Relaxed structures from a DFT study of interstitial H near the interface of Si4O5N2 on Si(001)

They can include metastable forms and reference structures, such as a clean host or a free molecule. Learned potentials proposed many of the starting structures, and made any amorphous part.

A periodic cell (H13N44O108Si308, charge -1), relaxed in HSE06:
473
Lattice="11.5491 11.5491 0 -11.5491 11.5491 0 -0.5436 -0.5228 28.8671" pbc="T T T"
O -0.631 7.277 0.154
O -0.634 18.833 0.161
O -11.157 11.35 0.33
O -8.248 11.315 0.348
O 3.302 11.317 0.35
O 0.391 11.351 0.33
Si -1.25 11.415 0.521
Si 10.3 11.419 0.521
Si -2.245 3.829 0.572
O 5.152 6.03 0.616
Si -6.606 11.246 0.633
Si 4.943 11.248 0.638
Si -2.249 15.378 0.576
O 5.15 17.576 0.617
Si 2.195 3.565 0.662
Si -6.975 7.536 0.678
Si 4.575 7.539 0.68
Si 2.194 15.114 0.666
Si -6.368 14.839 0.83
Si 5.18 14.839 0.837
Si -2.07 7.444 0.995
Si 2.275 7.583 1.041
Si -2.074 18.994 1.001
Si 2.276 19.131 1.044
Si -9.704 11.349 1.141
Si 1.844 11.35 1.141
Si -1.984 13.334 1.83
Si 9.566 13.336 1.831
O -5.989 8.073 1.856
O 5.556 8.073 1.864
Si 1.798 5.522 2.044
Si -1.99 9.57 1.973
Si 9.556 9.573 1.973
Si 1.796 17.07 2.047
Si -6.066 13.008 2.136
Si 5.483 13.008 2.141
Si -6.081 16.784 2.054
Si 5.468 16.785 2.057
Si -2.163 5.513 2.224
Si -9.705 13.379 2.242
Si 1.842 13.378 2.244
Si -2.17 17.062 2.228
Si -6.013 9.663 2.301
Si 5.534 9.664 2.305
Si 1.817 9.421 2.397
Si 1.817 20.97 2.398
Si -3.967 13.266 3.269
Si 7.583 13.267 3.271
Si -0.189 1.857 3.423
Si -4.15 5.598 3.421
Si -0.147 5.555 3.437
Si -3.929 9.646 3.398
Si 7.62 9.647 3.4
Si -0.191 13.405 3.424
Si -4.155 17.146 3.425
Si -0.149 17.103 3.438
Si 3.65 5.557 3.523
Si -0.21 9.449 3.529
Si 3.649 17.107 3.524
Si -0.211 20.999 3.528
Si -7.847 13.27 3.639
Si 3.7 13.271 3.642
Si -7.858 9.562 3.752
Si 3.689 9.564 3.754
Si -4.047 7.603 4.711
Si 7.501 7.604 4.712
Si -4.05 15.192 4.742
Si 7.501 15.195 4.74
Si -0.193 7.492 4.822
Si -0.184 11.444 4.792
Si 11.366 11.445 4.791
Si -3.965 11.479 4.824
Si 7.585 11.48 4.825
Si -0.193 19.041 4.822
Si -0.17 3.7 4.868
Si 3.699 7.51 4.886
Si -7.847 15.23 4.926
Si -0.171 15.248 4.869
Si 3.702 15.231 4.928
Si 3.7 19.06 4.886
Si -7.905 11.445 5.06
Si 3.643 11.446 5.063
Si -2.141 7.527 6.144
Si -2.141 19.075 6.143
Si -2.133 3.695 6.169
Si 1.747 3.68 6.242
Si 1.736 7.527 6.195
Si -5.905 7.551 6.191
Si 5.644 7.55 6.191
Si -5.888 11.422 6.228
Si -2.071 11.439 6.197
Si 5.661 11.423 6.226
Si 9.479 11.441 6.197
Si -5.901 15.215 6.222
Si -2.135 15.243 6.169
Si 1.746 15.227 6.243
Si 5.65 15.22 6.22
Si 1.736 19.077 6.194
Si -9.88 11.431 6.259
Si 1.668 11.431 6.261
Si -2.128 5.624 7.546
Si -2.103 9.474 7.514
Si 1.709 9.469 7.539
Si 9.447 9.474 7.512
Si -2.128 17.172 7.546
Si 1.712 21.019 7.539
Si 1.724 1.777 7.615
Si -5.897 5.623 7.559
Si 1.747 5.622 7.585
Si -5.927 9.477 7.556
Si 5.621 9.477 7.555
Si -5.921 13.311 7.6
Si -2.094 13.337 7.576
Si 1.724 13.325 7.618
Si 5.633 13.315 7.593
Si 9.457 13.338 7.576
Si -5.896 17.169 7.556
Si 1.746 17.171 7.583
Si -0.194 5.628 8.931
Si 3.703 5.625 8.916
Si -7.896 9.49 8.871
Si -4.007 9.485 8.915
Si -0.19 9.481 8.907
Si 3.65 9.489 8.868
Si 7.542 9.486 8.91
Si -7.871 13.301 8.921
Si -4.009 13.301 8.948
Si 3.686 13.304 8.914
Si 7.539 13.305 8.946
Si -0.193 17.175 8.929
Si 3.698 17.176 8.917
Si -0.189 21.03 8.903
Si -0.182 1.776 8.961
Si -4.011 5.627 8.954
Si -0.186 13.323 8.962
Si -4.012 17.173 8.952
Si 3.662 7.588 10.249
Si -4.022 3.678 10.278
Si -0.171 3.692 10.297
Si -7.887 7.59 10.252
Si -4.012 7.579 10.286
Si -0.175 7.584 10.275
Si 7.535 7.578 10.279
Si -11.72 11.383 10.311
Si -7.889 11.379 10.278
Si -4.019 11.384 10.326
Si -0.176 11.383 10.315
Si 3.668 11.382 10.267
Si 7.529 11.385 10.319
Si -7.863 15.222 10.265
Si -4.022 15.224 10.279
Si -0.172 15.239 10.297
Si 3.689 15.222 10.262
Si -0.172 19.133 10.271
Si -2.107 3.64 11.617
Si 1.773 3.663 11.64
Si -2.083 7.608 11.638
Si 1.751 7.553 11.647
Si -5.967 7.652 11.604
Si 5.585 7.656 11.603
Si -5.946 15.224 11.628
Si -2.107 15.182 11.621
Si 1.774 15.203 11.636
Si 5.602 15.231 11.627
Si -2.084 19.152 11.626
Si -9.781 11.375 11.682
Si -5.986 11.388 11.653
Si -2.09 11.38 11.695
Si 1.777 11.389 11.665
Si 5.566 11.382 11.651
Si 9.461 11.391 11.681
Si 1.749 19.107 11.651
Si -2.063 5.609 12.839
Si -5.995 5.69 12.847
Si 5.539 5.689 12.835
Si -2.061 17.157 12.835
Si 1.74 5.591 12.973
Si 1.824 9.474 13.04
Si -5.976 13.299 13.019
Si 5.565 13.297 13.004
Si 1.763 17.135 12.957
Si -2.101 1.755 13.054
Si -9.745 9.46 13.077
Si -5.936 9.521 13.09
Si -2.097 9.486 13.099
Si 5.621 9.519 13.103
Si 9.45 9.49 13.072
Si -9.799 13.301 13.052
Si -2.101 13.3 13.064
Si 1.747 13.3 13.059
Si -4.02 5.743 14.043
Si -4.031 17.309 14.025
Si -0.206 16.985 14.242
Si -0.23 5.426 14.267
Si 3.697 5.671 14.294
Si 3.704 17.217 14.295
Si -0.176 1.721 14.434
Si -0.1 9.423 14.37
Si -4.063 13.251 14.392
Si 7.475 13.254 14.365
Si -7.873 13.359 14.429
Si 3.678 13.361 14.428
Si -0.151 20.969 14.395
Si -7.83 9.451 14.516
Si 3.716 9.454 14.51
Si -4.026 9.582 14.511
Si 7.556 9.617 14.508
Si -0.18 13.243 14.451
Si -4.213 3.827 15.272
Si -4.219 15.398 15.275
Si -0.084 7.367 15.497
Si -0.114 18.909 15.522
Si -3.987 7.495 15.585
Si -4.009 19.08 15.566
Si 3.6 3.811 15.732
Si 3.617 15.358 15.736
Si -0.302 3.613 15.844
Si -11.739 11.322 15.795
Si -0.181 11.292 15.819
Si -7.813 11.444 15.807
Si 3.729 11.443 15.801
Si -0.263 15.162 15.828
Si -7.785 7.46 15.859
Si 3.751 7.465 15.856
Si -3.926 11.492 16.061
Si 7.611 11.525 16.051
H -1.976 9.324 16.451
Si -1.982 7.827 16.715
Si -2.484 15.405 16.741
Si -2.521 3.832 16.79
Si -5.931 15.99 16.778
Si 5.637 15.984 16.78
Si -2.058 18.621 16.76
Si -5.738 6.784 16.947
Si 5.795 6.792 16.929
Si 1.704 6.879 16.912
Si 1.709 18.423 16.907
Si 1.683 4.373 17.039
Si -9.804 11.74 17.003
Si 1.75 11.746 17.015
H -9.819 13.239 16.99
H 1.742 13.246 17.01
Si 1.708 15.92 17.049
Si -5.973 11.511 17.313
Si 5.558 11.494 17.308
N -2.353 5.327 17.441
N -2.258 16.972 17.411
Si -1.863 11.481 17.514
Si 9.667 11.516 17.46
O 8.226 14.145 17.68
O -3.258 14.305 17.763
O 1.403 7.853 18.208
O -6.198 10.128 18.224
O 5.329 10.103 18.207
O 1.398 19.381 18.214
O -5.515 15.5 18.325
O 6.034 15.465 18.319
N -1.793 7.722 18.431
O 9.465 10.232 18.436
N -5.914 12.901 18.423
N 5.612 12.867 18.43
N -1.795 19.185 18.398
O -1.31 1.104 18.529
O 1.983 3.707 18.52
O -5.288 7.012 18.509
O 6.302 6.976 18.486
O -1.284 12.688 18.524
O 1.984 15.272 18.543
O -2.098 10.336 18.643
Si -4.657 14.147 18.593
Si 6.875 14.101 18.575
Si -1.889 6.045 18.823
Si -1.856 17.563 18.942
Si -9.714 11.513 19.34
O -0.439 5.542 19.415
Si 1.832 11.507 19.353
Si -2.168 20.493 19.403
Si -2.182 8.973 19.505
O -0.427 17.009 19.464
O -8.136 8.684 19.568
O 3.405 8.675 19.589
Si 4.412 9.945 19.561
Si -7.134 9.962 19.561
N 3.541 11.444 19.631
N -8.004 11.466 19.61
Si 1.796 8.384 19.676
Si 1.809 19.93 19.669
Si -7.026 12.891 19.784
Si 4.522 12.864 19.797
N 1.034 1.498 19.931
Si -4.417 7.083 19.881
N 1.046 13.052 19.943
Si -4.41 18.624 19.872
Si -0.688 1.319 20.027
Si 1.901 3.058 20.004
N 7.798 8.677 20.01
N -10.367 9.998 20.026
N 1.164 10 20.037
Si -0.679 12.881 20.034
Si 1.922 14.599 20.02
N -3.05 6.002 20.099
N -3.78 8.693 20.055
O -4.154 13.865 20.096
O 7.386 13.852 20.083
N -3.064 17.489 20.126
N -8.09 14.092 20.563
N 3.477 14.078 20.573
O 1.347 7.127 20.671
O 1.352 18.666 20.668
O -1.174 20.58 20.736
Si 0.411 5.739 20.769
O -1.191 9.049 20.841
O -6.169 9.739 20.836
O 5.411 9.714 20.809
O 7.554 11.253 20.837
Si 0.444 17.267 20.811
O -1.41 2.484 20.897
O 1.288 4.321 20.922
H -5.416 6.835 20.927
H 6.139 6.849 20.918
O -4.017 11.26 20.871
O 10.616 11.542 20.908
O -0.917 11.571 20.939
O -1.408 14.05 20.901
O 1.324 15.861 20.961
Si 7.011 9.749 21.071
Si -4.569 9.76 21.106
Si -0.095 10.21 21.196
Si 7.034 12.745 21.229
Si -4.522 12.757 21.241
Si -0.096 21.741 21.16
N -6.202 12.743 21.335
N 5.355 12.711 21.343
Si -2.536 5.683 21.685
Si -2.532 17.21 21.729
N -0.806 5.897 22.014
N -0.798 17.442 22.03
H -8.67 12.09 22.081
H 2.888 12.084 22.1
Si -7.693 13.181 22.062
Si 3.872 13.169 22.075
O -2.909 4.184 22.179
O -2.903 15.719 22.224
Si -2.31 2.694 22.25
Si -2.3 14.227 22.265
O 7.97 13.242 22.447
O -3.581 13.244 22.459
O -3.46 6.694 22.564
O -4.28 9.273 22.637
O 7.304 9.264 22.603
O -3.461 18.243 22.564
O -10.997 10.352 22.653
O 0.573 10.383 22.675
Si -4.338 7.806 23.319
Si 7.217 7.816 23.319
O -5.923 7.408 23.38
O 5.631 7.43 23.377
O -1.412 2.457 23.568
O -7.608 13.598 23.64
O 3.955 13.598 23.649
O -1.391 13.979 23.571
H 1.303 4.809 23.688
Si -0.602 6.171 23.701
H 1.274 16.315 23.72
Si -0.595 17.722 23.72
O -0.759 7.753 24.078
Si -10.547 10.888 24.142
O -0.756 19.302 24.087
Si 1.015 10.893 24.17
H -4.485 4.387 24.341
N 0.841 5.463 24.303
O -8.324 8.081 24.35
H -4.472 15.93 24.348
N 0.848 17.012 24.314
O 3.227 8.084 24.353
O -9.049 11.497 24.363
O 2.515 11.496 24.385
O -1.907 5.545 24.454
O -1.909 17.097 24.456
O 0.03 0.545 24.583
O 0.049 12.096 24.636
Si -6.845 7.505 24.702
Si 4.708 7.513 24.701
Si -1.074 1.664 24.928
N -3.733 7.747 24.924
Si -7.971 12.593 24.907
Si 3.588 12.599 24.919
Si -1.069 13.208 24.948
N -3.729 19.303 24.924
N 0.881 9.483 25.131
N 0.879 21.038 25.122
N -4.44 4.952 25.176
N -4.437 16.505 25.176
Si -3.169 6.093 25.309
Si -3.169 17.647 25.315
O -6.945 6.025 25.394
O 4.611 6.03 25.386
Si -0.642 8.752 25.351
O -6.647 11.811 25.42
O 4.913 11.822 25.432
Si -0.641 20.308 25.357
Si -9.358 8.497 25.548
O -1.764 9.904 25.467
O 9.784 9.908 25.467
Si 2.192 8.49 25.554
O -2.339 12.459 25.618
O 9.211 12.463 25.61
N -6.181 8.617 25.835
N 5.372 8.621 25.838
O -0.533 2.755 25.98
Si 1.336 5.539 25.952
Si -4.5 8.83 26.041
Si 7.052 8.835 26.045
N -4.284 10.552 26.041
N 7.268 10.556 26.046
O -0.553 14.322 25.989
Si 1.341 17.095 25.965
O -8.504 13.506 26.132
O 3.045 13.514 26.137
Si -5.808 5.146 26.179
O 1.806 7.063 26.218
Si -5.808 16.696 26.177
O 1.801 18.622 26.218
Si -2.654 11.01 26.265
Si 8.898 11.018 26.265
O 2.47 4.465 26.382
O 2.472 16.021 26.397
O -0.653 7.904 26.722
O -8.599 9.366 26.666
O 2.951 9.357 26.674
Si -5.635 11.463 26.656
Si 5.921 11.468 26.668
O -0.653 19.463 26.73
N -6.452 15.229 26.804
N 5.099 15.228 26.81
N -2.679 6.163 26.935
N -2.676 17.719 26.938
N -0.006 5.24 26.995
Si -8.148 14.843 27.012
Si 3.404 14.846 27.021
N -0.004 16.799 27.006
Si -7.105 9.096 27.187
Si 4.447 9.097 27.191
Si -0.404 3.602 27.342
O -5.091 12.845 27.305
O 6.468 12.846 27.321
O -5.246 6.027 27.432
Si -1.089 6.503 27.417
Si -0.405 15.161 27.353
O -5.245 17.577 27.43
Si -1.088 18.061 27.425
O -4.1 8.379 27.555
O 7.45 8.381 27.558
Si -3.914 6.797 27.943
N -6.464 10.536 27.888
N 5.087 10.538 27.894
O -2.33 11.012 27.859
O 9.224 11.021 27.858
Si -5.483 14.299 27.937
Si 6.067 14.301 27.945
Si -3.915 18.348 27.947
O 0.706 2.842 28.224
O -7.184 7.895 28.248
O 0.707 14.393 28.224
O -1.681 3.572 28.297
O 4.377 7.897 28.253
O -1.676 15.14 28.317
O -4.131 3.426 28.515
H 1.216 7.289 28.549
O -4.127 14.965 28.504
H 1.216 18.837 28.552
N -8.367 14.547 28.729
N 3.182 14.546 28.735
